Relaxed structures from a DFT study of Os on Ge's site in Ge (Fd-3m)

They can include metastable forms and reference structures, such as a clean host or a free molecule. Learned potentials proposed many of the starting structures, and made any amorphous part.

A periodic cell (Ge215Os), relaxed in HSE06:
216
Lattice="-16.9712 0.0001 0 -0.0001 16.9732 0 0 0 -16.9735" pbc="T T T"
Ge -16.265 0.707 -16.268
Ge -10.609 0.706 -16.266
Ge -4.949 0.707 -16.267
Ge -13.436 3.536 -16.267
Ge -7.777 3.538 -16.266
Ge -2.12 3.537 -16.268
Ge -16.262 6.365 -16.264
Ge -10.607 6.366 -16.267
Ge -4.945 6.37 -16.265
Ge -13.435 9.192 -16.264
Ge -7.777 9.196 -16.268
Ge -2.079 9.236 -16.309
Ge -16.306 11.981 -16.309
Ge -10.608 12.021 -16.268
Ge -4.95 12.025 -16.264
Ge -13.44 14.847 -16.265
Ge -7.779 14.851 -16.267
Ge -2.124 14.852 -16.264
Ge -12.022 2.122 -14.853
Ge -6.364 2.122 -14.853
Ge -0.707 2.122 -14.853
Ge -14.849 4.95 -14.851
Ge -9.193 4.951 -14.853
Ge -3.534 4.951 -14.853
Ge -12.021 7.779 -14.851
Ge -6.363 7.781 -14.853
Ge -0.702 7.787 -14.86
Ge -14.857 10.603 -14.86
Ge -9.193 10.608 -14.853
Ge -3.528 10.614 -14.86
Ge -12.022 13.436 -14.854
Ge -6.365 13.438 -14.851
Ge -0.712 13.43 -14.86
Ge -14.851 16.265 -14.854
Ge -9.193 16.266 -14.853
Ge -3.537 16.267 -14.851
Ge -13.436 0.706 -13.438
Ge -7.779 0.708 -13.438
Ge -2.121 0.707 -13.438
Ge -16.264 3.536 -13.438
Ge -10.607 3.536 -13.438
Ge -4.949 3.537 -13.438
Ge -13.436 6.365 -13.438
Ge -7.777 6.366 -13.438
Ge -2.123 6.37 -13.442
Ge -16.262 9.192 -13.437
Ge -10.607 9.194 -13.438
Ge -4.945 9.193 -13.442
Ge -13.44 12.024 -13.442
Ge -7.779 12.022 -13.438
Ge -2.124 12.025 -13.437
Ge -16.263 14.847 -13.442
Ge -10.608 14.851 -13.438
Ge -4.95 14.852 -13.438
Ge -14.85 2.122 -12.023
Ge -9.193 2.122 -12.023
Ge -3.535 2.122 -12.023
Ge -12.021 4.951 -12.023
Ge -6.364 4.951 -12.023
Ge -0.705 4.954 -12.026
Ge -14.849 7.779 -12.022
Ge -9.193 7.78 -12.023
Ge -3.534 7.781 -12.024
Ge -12.024 10.607 -12.026
Ge -6.361 10.61 -12.026
Ge -0.707 10.608 -12.027
Ge -14.851 13.436 -12.024
Ge -9.193 13.437 -12.023
Ge -3.537 13.438 -12.022
Ge -12.022 16.266 -12.023
Ge -6.364 16.266 -12.023
Ge -0.709 16.263 -12.026
Ge -16.264 0.706 -10.61
Ge -10.607 0.707 -10.609
Ge -4.949 0.708 -10.608
Ge -13.436 3.536 -10.608
Ge -7.778 3.536 -10.609
Ge -2.121 3.538 -10.61
Ge -16.264 6.366 -10.608
Ge -10.607 6.365 -10.608
Ge -4.949 6.366 -10.609
Ge -13.436 9.194 -10.608
Ge -7.777 9.194 -10.61
Ge -2.12 9.195 -10.609
Ge -16.266 12.021 -10.609
Ge -10.609 12.023 -10.61
Ge -4.949 12.022 -10.608
Ge -13.436 14.851 -10.61
Ge -7.779 14.851 -10.608
Ge -2.121 14.851 -10.608
Ge -12.021 2.122 -9.194
Ge -6.364 2.122 -9.194
Ge -0.707 2.122 -9.194
Ge -14.85 4.951 -9.194
Ge -9.193 4.951 -9.194
Ge -3.535 4.951 -9.194
Ge -12.022 7.78 -9.194
Ge -6.364 7.78 -9.194
Ge -0.707 7.78 -9.194
Ge -14.851 10.608 -9.194
Ge -9.193 10.608 -9.194
Ge -3.535 10.608 -9.194
Ge -12.022 13.437 -9.194
Ge -6.364 13.437 -9.194
Ge -0.707 13.436 -9.194
Ge -14.85 16.266 -9.194
Ge -9.193 16.266 -9.194
Ge -3.535 16.266 -9.194
Ge -13.436 0.708 -7.78
Ge -7.778 0.707 -7.78
Ge -2.121 0.706 -7.778
Ge -16.264 3.538 -7.778
Ge -10.607 3.536 -7.78
Ge -4.949 3.536 -7.78
Ge -13.436 6.366 -7.779
Ge -7.779 6.365 -7.78
Ge -2.121 6.366 -7.78
Ge -16.265 9.196 -7.779
Ge -10.609 9.194 -7.778
Ge -4.949 9.194 -7.78
Ge -13.436 12.023 -7.78
Ge -7.777 12.023 -7.778
Ge -2.12 12.021 -7.779
Ge -16.264 14.851 -7.78
Ge -10.607 14.851 -7.78
Ge -4.949 14.851 -7.779
Ge -14.85 2.122 -6.365
Ge -9.193 2.122 -6.365
Ge -3.535 2.122 -6.365
Ge -12.021 4.951 -6.365
Ge -6.364 4.951 -6.365
Ge -0.709 4.954 -6.362
Ge -14.851 7.781 -6.364
Ge -9.193 7.78 -6.365
Ge -3.537 7.779 -6.366
Ge -12.024 10.61 -6.362
Ge -6.361 10.607 -6.362
Ge -0.707 10.608 -6.361
Ge -14.849 13.438 -6.366
Ge -9.193 13.437 -6.365
Ge -3.534 13.436 -6.364
Ge -12.021 16.266 -6.365
Ge -6.364 16.266 -6.365
Ge -0.705 16.263 -6.362
Ge -16.264 0.708 -4.95
Ge -10.607 0.708 -4.95
Ge -4.949 0.706 -4.95
Ge -13.436 3.537 -4.95
Ge -7.779 3.536 -4.95
Ge -2.121 3.536 -4.95
Ge -10.608 6.366 -4.95
Ge -4.95 6.365 -4.951
Ge -7.778 9.194 -4.95
Ge -2.123 9.192 -4.951
Ge -16.262 12.025 -4.951
Ge -10.607 12.023 -4.95
Ge -13.436 14.852 -4.951
Ge -7.777 14.851 -4.95
Ge -16.263 6.37 -4.946
Ge -13.44 9.193 -4.946
Ge -4.945 12.024 -4.946
Ge -2.123 14.847 -4.946
Ge -12.022 2.122 -3.536
Ge -6.364 2.122 -3.536
Ge -0.707 2.122 -3.535
Ge -3.537 4.95 -3.537
Ge -14.851 4.952 -3.535
Ge -9.193 4.951 -3.536
Ge -12.022 7.781 -3.535
Ge -6.365 7.779 -3.537
Ge -0.712 7.787 -3.529
Ge -14.858 10.614 -3.529
Ge -9.193 10.608 -3.535
Ge -3.528 10.603 -3.529
Ge -12.021 13.438 -3.537
Ge -6.363 13.436 -3.535
Ge -0.702 13.429 -3.529
Ge -14.849 16.267 -3.537
Ge -9.193 16.266 -3.536
Ge -3.534 16.265 -3.535
Ge -13.436 0.708 -2.121
Ge -7.777 0.706 -2.122
Ge -2.12 0.706 -2.12
Ge -16.265 3.537 -2.12
Ge -10.609 3.538 -2.122
Ge -4.949 3.536 -2.121
Ge -13.44 6.37 -2.123
Ge -7.779 6.366 -2.121
Ge -2.124 6.365 -2.124
Ge -16.306 9.236 -2.079
Ge -10.608 9.196 -2.12
Ge -4.95 9.192 -2.124
Ge -13.436 12.025 -2.124
Ge -7.778 12.021 -2.12
Ge -2.079 11.98 -2.079
Ge -4.945 14.847 -2.123
Ge -16.262 14.852 -2.124
Ge -10.607 14.851 -2.121
Ge -14.851 2.122 -0.707
Ge -9.193 2.122 -0.707
Ge -3.535 2.122 -0.707
Ge -12.024 4.954 -0.706
Ge -6.361 4.954 -0.709
Ge -0.707 4.954 -0.707
Ge -14.857 7.787 -0.702
Ge -9.193 7.781 -0.707
Ge -3.528 7.787 -0.713
Ge -12.025 10.609 -0.707
Ge -6.36 10.608 -0.707
Os -0.707 10.608 -0.707
Ge -14.858 13.43 -0.713
Ge -9.193 13.436 -0.707
Ge -3.528 13.43 -0.702
Ge -12.025 16.263 -0.709
Ge -6.361 16.263 -0.706
Ge -0.707 16.262 -0.707

A periodic cell (Ge215Os, charge -1, net moment 1 μB), relaxed in HSE06:
216
Lattice="-16.9712 0.0001 0 -0.0001 16.9732 0 0 0 -16.9735" pbc="T T T"
Ge -16.319 11.968 -16.39
Ge -16.266 0.704 -16.27
Ge -10.605 0.709 -16.268
Ge -4.948 0.705 -16.267
Ge -13.439 3.541 -16.267
Ge -7.786 3.529 -16.264
Ge -2.121 3.539 -16.267
Ge -4.969 6.346 -16.261
Ge -16.269 6.381 -16.266
Ge -10.61 6.367 -16.267
Ge -13.444 9.193 -16.265
Ge -7.776 9.195 -16.267
Ge -10.61 12.021 -16.27
Ge -4.934 12.018 -16.266
Ge -7.774 14.848 -16.267
Ge -2.122 14.843 -16.265
Ge -13.429 14.859 -16.274
Ge -2.147 9.169 -16.239
Ge -12.024 2.122 -14.855
Ge -6.366 2.117 -14.852
Ge -0.707 2.121 -14.854
Ge -9.198 4.949 -14.852
Ge -14.856 4.959 -14.857
Ge -12.025 7.783 -14.855
Ge -14.882 10.619 -14.889
Ge -9.194 10.609 -14.854
Ge -12.025 13.437 -14.856
Ge -6.357 13.431 -14.857
Ge -0.696 13.405 -14.889
Ge -14.85 16.262 -14.856
Ge -9.193 16.263 -14.855
Ge -3.533 16.262 -14.855
Ge -3.54 4.946 -14.847
Ge -6.369 7.775 -14.847
Ge -0.726 7.761 -14.832
Ge -3.555 10.59 -14.832
Ge -16.268 9.194 -13.453
Ge -13.452 12.018 -13.457
Ge -2.122 12.018 -13.453
Ge -16.269 14.835 -13.457
Ge -13.439 0.706 -13.441
Ge -7.78 0.703 -13.437
Ge -2.121 0.705 -13.439
Ge -16.265 3.539 -13.439
Ge -10.612 3.535 -13.437
Ge -4.952 3.53 -13.435
Ge -2.126 6.345 -13.417
Ge -13.439 6.368 -13.44
Ge -7.785 6.363 -13.435
Ge -10.61 9.195 -13.439
Ge -4.97 9.189 -13.417
Ge -7.776 12.021 -13.439
Ge -10.609 14.849 -13.441
Ge -4.948 14.848 -13.44
Ge -14.851 2.122 -12.027
Ge -9.194 2.121 -12.024
Ge -3.535 2.117 -12.021
Ge -6.366 4.949 -12.021
Ge -0.709 4.938 -12.011
Ge -12.026 4.952 -12.024
Ge -14.856 7.785 -12.03
Ge -9.198 7.78 -12.021
Ge -3.541 7.775 -12.017
Ge -12.031 10.61 -12.033
Ge -6.377 10.607 -12.01
Ge -0.709 10.607 -12.033
Ge -14.852 13.435 -12.032
Ge -9.192 13.436 -12.026
Ge -3.531 13.431 -12.03
Ge -12.022 16.266 -12.027
Ge -6.363 16.262 -12.024
Ge -0.705 16.257 -12.033
Ge -16.265 0.705 -10.615
Ge -10.608 0.706 -10.609
Ge -4.95 0.703 -10.607
Ge -13.439 3.536 -10.609
Ge -7.78 3.535 -10.607
Ge -2.124 3.528 -10.6
Ge -16.266 6.367 -10.61
Ge -10.612 6.365 -10.607
Ge -4.953 6.363 -10.602
Ge -13.439 9.195 -10.613
Ge -7.787 9.192 -10.6
Ge -2.121 9.194 -10.611
Ge -16.266 12.021 -10.615
Ge -10.61 12.022 -10.615
Ge -4.948 12.021 -10.61
Ge -7.778 14.848 -10.609
Ge -2.121 14.848 -10.613
Ge -13.437 14.85 -10.615
Ge -12.022 2.123 -9.195
Ge -6.363 2.121 -9.193
Ge -0.705 2.12 -9.192
Ge -3.535 4.949 -9.189
Ge -14.851 4.954 -9.195
Ge -9.194 4.952 -9.193
Ge -12.024 7.783 -9.194
Ge -6.366 7.78 -9.189
Ge -0.707 7.782 -9.193
Ge -14.851 10.61 -9.196
Ge -9.195 10.61 -9.192
Ge -3.533 10.609 -9.193
Ge -12.021 13.438 -9.199
Ge -6.361 13.436 -9.194
Ge -0.706 13.436 -9.196
Ge -14.849 16.267 -9.199
Ge -9.192 16.266 -9.195
Ge -3.533 16.263 -9.194
Ge -13.436 0.709 -7.781
Ge -7.777 0.706 -7.778
Ge -2.12 0.709 -7.781
Ge -16.265 3.542 -7.777
Ge -10.608 3.537 -7.778
Ge -4.95 3.535 -7.775
Ge -13.439 6.368 -7.778
Ge -7.78 6.365 -7.775
Ge -2.121 6.367 -7.777
Ge -16.266 9.198 -7.776
Ge -10.605 9.196 -7.781
Ge -4.948 9.195 -7.777
Ge -13.434 12.025 -7.784
Ge -7.772 12.022 -7.777
Ge -2.117 12.021 -7.776
Ge -4.947 14.849 -7.778
Ge -16.262 14.854 -7.784
Ge -10.606 14.851 -7.781
Ge -14.849 2.127 -6.366
Ge -9.192 2.123 -6.364
Ge -3.533 2.122 -6.362
Ge -12.022 4.955 -6.365
Ge -6.363 4.952 -6.36
Ge -0.705 4.961 -6.356
Ge -14.85 7.784 -6.361
Ge -9.193 7.783 -6.362
Ge -3.533 7.783 -6.361
Ge -12.015 10.612 -6.371
Ge -6.354 10.61 -6.356
Ge -0.705 10.611 -6.355
Ge -14.848 13.439 -6.37
Ge -9.188 13.438 -6.366
Ge -3.531 13.438 -6.361
Ge -12.021 16.267 -6.366
Ge -6.36 16.266 -6.365
Ge -0.704 16.272 -6.371
Ge -16.262 0.712 -4.952
Ge -13.427 9.201 -4.959
Ge -10.603 12.025 -4.952
Ge -13.435 14.853 -4.951
Ge -2.114 14.859 -4.958
Ge -10.606 0.709 -4.95
Ge -4.947 0.706 -4.947
Ge -13.437 3.543 -4.949
Ge -7.778 3.536 -4.947
Ge -2.121 3.541 -4.947
Ge -16.269 6.384 -4.934
Ge -10.609 6.368 -4.947
Ge -4.948 6.368 -4.947
Ge -7.774 9.195 -4.947
Ge -2.122 9.193 -4.942
Ge -16.255 12.032 -4.948
Ge -4.931 12.018 -4.934
Ge -7.772 14.85 -4.949
Ge -12.021 2.127 -3.537
Ge -6.361 2.122 -3.535
Ge -0.706 2.124 -3.534
Ge -14.852 4.959 -3.534
Ge -9.192 4.954 -3.535
Ge -3.53 4.959 -3.53
Ge -12.025 7.784 -3.536
Ge -6.356 7.785 -3.53
Ge -0.696 7.817 -3.505
Ge -14.843 10.608 -3.543
Ge -9.191 10.609 -3.534
Ge -3.498 10.619 -3.505
Ge -12.016 13.439 -3.538
Ge -6.356 13.435 -3.534
Ge -0.707 13.443 -3.542
Ge -14.848 16.271 -3.538
Ge -9.188 16.267 -3.537
Ge -3.531 16.262 -3.536
Ge -13.434 0.712 -2.123
Ge -7.772 0.705 -2.12
Ge -2.117 0.704 -2.12
Ge -16.266 3.543 -2.119
Ge -10.61 3.542 -2.12
Ge -4.948 3.539 -2.12
Ge -13.452 6.385 -2.116
Ge -7.776 6.367 -2.12
Ge -2.121 6.381 -2.117
Ge -10.61 9.198 -2.12
Ge -4.934 9.194 -2.117
Ge -16.317 9.319 -2.069
Ge -13.439 12.032 -2.131
Ge -7.772 12.021 -2.119
Ge -1.997 11.969 -2.068
Ge -16.255 14.848 -2.131
Ge -4.931 14.835 -2.116
Ge -10.603 14.854 -2.123
Ge -14.851 2.124 -0.708
Ge -9.194 2.12 -0.709
Ge -3.533 2.121 -0.707
Ge -6.376 4.939 -0.705
Ge -12.031 4.961 -0.709
Ge -0.709 4.961 -0.706
Ge -14.882 7.818 -0.718
Ge -9.193 7.782 -0.707
Ge -3.554 7.762 -0.688
Ge -12.032 10.611 -0.71
Ge -6.354 10.607 -0.706
Ge -14.845 13.442 -0.707
Ge -9.191 13.436 -0.708
Ge -3.498 13.405 -0.718
Ge -12.016 16.272 -0.71
Ge -6.354 16.257 -0.709
Ge -0.705 16.256 -0.71
Os -0.773 10.542 -0.643

A periodic cell (Ge215Os), relaxed in HSE06:
216
Lattice="-16.9712 0.0001 0 -0.0001 16.9732 0 0 0 -16.9735" pbc="T T T"
Ge -16.266 0.706 -16.267
Ge -10.609 0.705 -16.266
Ge -4.95 0.707 -16.266
Ge -13.437 3.536 -16.266
Ge -7.777 3.537 -16.265
Ge -2.121 3.537 -16.267
Ge -16.263 6.365 -16.264
Ge -10.608 6.365 -16.266
Ge -4.946 6.369 -16.264
Ge -13.436 9.191 -16.263
Ge -7.778 9.195 -16.267
Ge -2.08 9.236 -16.308
Ge -16.307 11.98 -16.308
Ge -10.609 12.021 -16.267
Ge -4.951 12.025 -16.264
Ge -13.441 14.847 -16.264
Ge -7.779 14.851 -16.266
Ge -2.124 14.851 -16.263
Ge -12.022 2.121 -14.852
Ge -6.364 2.121 -14.852
Ge -0.708 2.121 -14.852
Ge -14.849 4.95 -14.85
Ge -9.193 4.951 -14.852
Ge -3.535 4.951 -14.853
Ge -12.021 7.778 -14.85
Ge -6.364 7.781 -14.853
Ge -0.702 7.787 -14.859
Ge -14.858 10.603 -14.859
Ge -9.193 10.608 -14.852
Ge -3.529 10.613 -14.859
Ge -12.023 13.435 -14.853
Ge -6.365 13.438 -14.85
Ge -0.713 13.429 -14.859
Ge -14.852 16.265 -14.853
Ge -9.193 16.265 -14.852
Ge -3.537 16.266 -14.85
Ge -13.437 0.706 -13.437
Ge -7.779 0.707 -13.437
Ge -2.121 0.707 -13.437
Ge -16.265 3.536 -13.437
Ge -10.607 3.536 -13.437
Ge -4.95 3.537 -13.437
Ge -13.436 6.365 -13.437
Ge -7.778 6.365 -13.437
Ge -2.123 6.369 -13.441
Ge -16.263 9.192 -13.437
Ge -10.608 9.194 -13.437
Ge -4.946 9.192 -13.441
Ge -13.441 12.024 -13.441
Ge -7.779 12.022 -13.437
Ge -2.124 12.025 -13.437
Ge -16.264 14.847 -13.441
Ge -10.609 14.851 -13.437
Ge -4.95 14.851 -13.437
Ge -14.851 2.121 -12.023
Ge -9.193 2.121 -12.023
Ge -3.536 2.121 -12.023
Ge -12.022 4.95 -12.022
Ge -6.365 4.951 -12.023
Ge -0.706 4.953 -12.025
Ge -14.849 7.778 -12.022
Ge -9.193 7.78 -12.023
Ge -3.535 7.781 -12.023
Ge -12.025 10.606 -12.025
Ge -6.362 10.61 -12.025
Ge -0.708 10.608 -12.026
Ge -14.852 13.435 -12.023
Ge -9.193 13.436 -12.023
Ge -3.537 13.438 -12.022
Ge -12.022 16.265 -12.022
Ge -6.365 16.266 -12.022
Ge -0.71 16.262 -12.025
Ge -16.264 0.705 -10.61
Ge -10.608 0.707 -10.608
Ge -4.95 0.707 -10.608
Ge -13.436 3.536 -10.608
Ge -7.779 3.536 -10.608
Ge -2.122 3.537 -10.609
Ge -16.265 6.366 -10.608
Ge -10.607 6.365 -10.608
Ge -4.95 6.365 -10.609
Ge -13.437 9.194 -10.608
Ge -7.777 9.193 -10.609
Ge -2.121 9.195 -10.609
Ge -16.266 12.021 -10.609
Ge -10.609 12.023 -10.61
Ge -4.95 12.022 -10.608
Ge -13.437 14.851 -10.609
Ge -7.779 14.851 -10.608
Ge -2.122 14.85 -10.608
Ge -12.022 2.121 -9.193
Ge -6.365 2.121 -9.193
Ge -0.708 2.121 -9.193
Ge -14.851 4.951 -9.193
Ge -9.193 4.951 -9.193
Ge -3.536 4.951 -9.193
Ge -12.022 7.78 -9.193
Ge -6.364 7.78 -9.193
Ge -0.708 7.78 -9.193
Ge -14.851 10.608 -9.193
Ge -9.193 10.608 -9.193
Ge -3.535 10.608 -9.193
Ge -12.022 13.436 -9.193
Ge -6.364 13.436 -9.193
Ge -0.708 13.436 -9.193
Ge -14.851 16.265 -9.193
Ge -9.193 16.266 -9.193
Ge -3.536 16.265 -9.193
Ge -13.436 0.707 -7.779
Ge -7.779 0.707 -7.779
Ge -2.122 0.705 -7.777
Ge -16.264 3.538 -7.777
Ge -10.608 3.536 -7.779
Ge -4.95 3.536 -7.779
Ge -13.437 6.365 -7.778
Ge -7.779 6.365 -7.779
Ge -2.122 6.365 -7.779
Ge -16.266 9.195 -7.778
Ge -10.609 9.194 -7.777
Ge -4.95 9.194 -7.779
Ge -13.437 12.022 -7.779
Ge -7.777 12.023 -7.777
Ge -2.12 12.021 -7.778
Ge -16.265 14.851 -7.779
Ge -10.607 14.851 -7.779
Ge -4.95 14.851 -7.778
Ge -14.851 2.122 -6.364
Ge -9.193 2.121 -6.364
Ge -3.536 2.121 -6.364
Ge -12.022 4.951 -6.364
Ge -6.365 4.95 -6.364
Ge -0.71 4.953 -6.361
Ge -14.852 7.781 -6.364
Ge -9.193 7.78 -6.364
Ge -3.537 7.778 -6.365
Ge -12.025 10.61 -6.361
Ge -6.362 10.606 -6.361
Ge -0.708 10.608 -6.361
Ge -14.849 13.438 -6.365
Ge -9.193 13.436 -6.364
Ge -3.535 13.435 -6.364
Ge -12.022 16.266 -6.364
Ge -6.365 16.265 -6.364
Ge -0.706 16.262 -6.361
Ge -16.263 12.025 -4.95
Ge -16.265 0.707 -4.949
Ge -10.607 0.707 -4.95
Ge -4.95 0.706 -4.949
Ge -13.437 3.537 -4.949
Ge -7.779 3.536 -4.95
Ge -2.122 3.536 -4.949
Ge -16.263 6.369 -4.945
Ge -10.609 6.365 -4.949
Ge -4.95 6.365 -4.95
Ge -13.441 9.192 -4.945
Ge -7.779 9.194 -4.949
Ge -2.124 9.191 -4.95
Ge -10.608 12.022 -4.949
Ge -4.946 12.024 -4.945
Ge -2.123 14.847 -4.945
Ge -13.436 14.851 -4.95
Ge -7.778 14.851 -4.949
Ge -12.022 2.121 -3.535
Ge -6.364 2.121 -3.535
Ge -0.708 2.121 -3.535
Ge -3.537 4.95 -3.536
Ge -14.852 4.951 -3.534
Ge -9.193 4.951 -3.535
Ge -12.023 7.781 -3.534
Ge -6.365 7.778 -3.536
Ge -0.713 7.787 -3.528
Ge -14.858 10.614 -3.528
Ge -9.193 10.608 -3.535
Ge -3.529 10.603 -3.528
Ge -12.021 13.438 -3.536
Ge -6.364 13.435 -3.534
Ge -0.702 13.429 -3.528
Ge -14.849 16.267 -3.536
Ge -9.193 16.265 -3.535
Ge -3.535 16.265 -3.534
Ge -13.437 0.707 -2.121
Ge -7.777 0.705 -2.121
Ge -2.12 0.706 -2.12
Ge -16.266 3.537 -2.12
Ge -10.609 3.538 -2.121
Ge -4.95 3.536 -2.121
Ge -13.441 6.369 -2.122
Ge -7.779 6.365 -2.121
Ge -2.124 6.365 -2.123
Ge -16.307 9.236 -2.079
Ge -10.609 9.195 -2.12
Ge -4.951 9.191 -2.123
Ge -13.436 12.025 -2.123
Ge -7.778 12.021 -2.12
Ge -2.08 11.98 -2.079
Ge -4.946 14.847 -2.122
Ge -16.263 14.852 -2.123
Ge -10.608 14.851 -2.121
Ge -14.851 2.121 -0.707
Ge -9.193 2.121 -0.707
Ge -3.535 2.121 -0.707
Ge -12.025 4.953 -0.705
Ge -6.362 4.953 -0.708
Ge -0.708 4.954 -0.707
Ge -14.858 7.787 -0.701
Ge -9.193 7.78 -0.707
Ge -3.529 7.787 -0.712
Ge -12.026 10.608 -0.707
Ge -6.361 10.608 -0.707
Os -0.708 10.608 -0.706
Ge -14.858 13.429 -0.712
Ge -9.193 13.436 -0.707
Ge -3.529 13.429 -0.701
Ge -12.025 16.262 -0.708
Ge -6.362 16.262 -0.705
Ge -0.708 16.262 -0.706
